Relaxed structures: Ibam SiS2(010) on P-4m2 AlInP2(001) [zincblende (100)]

1 cell of SiS2(010) on 2 of AlInP2(001), with [100] along [110]; the film is strained by +2.4% and +1.4% in the plane and −2.2% along its normal. The learned potential PET-MAD placed the film on the substrate, for up to three pairs of terminations. DFT then relaxed up to 6 Å on each side of the interface, with the rest of the substrate held and the rest of the film rigid, and the same atoms of each slab alone.

The strained slab of Ibam SiS2(010) alone (16 S and 8 Si atoms), relaxed in r2SCAN+rVV10:
24
Lattice="3.9996 3.9996 0 -3.9996 3.9996 0 0 0 30.24" pbc="T T F"
S 0.155 2.198 6.931
S -0.232 5.809 6.923
Si 1.964 2.006 8.063
Si -0.035 4.005 8.065
S 1.783 3.823 9.185
S -1.85 4.19 9.187
S -0.204 1.835 11.699
S 0.142 6.182 11.696
Si 3.966 4.007 12.803
Si 1.968 6.008 12.802
S -2.209 3.833 13.909
S 2.138 4.181 13.905
S 0.142 2.183 16.338
S -0.204 5.835 16.341
Si 1.968 2.008 17.444
Si -0.034 4.007 17.445
S -1.861 4.181 18.546
S 1.791 3.833 18.55
S -0.22 1.821 21.055
S 0.148 6.187 21.056
Si 3.963 4.004 22.176
Si 1.963 6.003 22.175
S -2.233 3.807 23.317
S 2.154 4.195 23.307
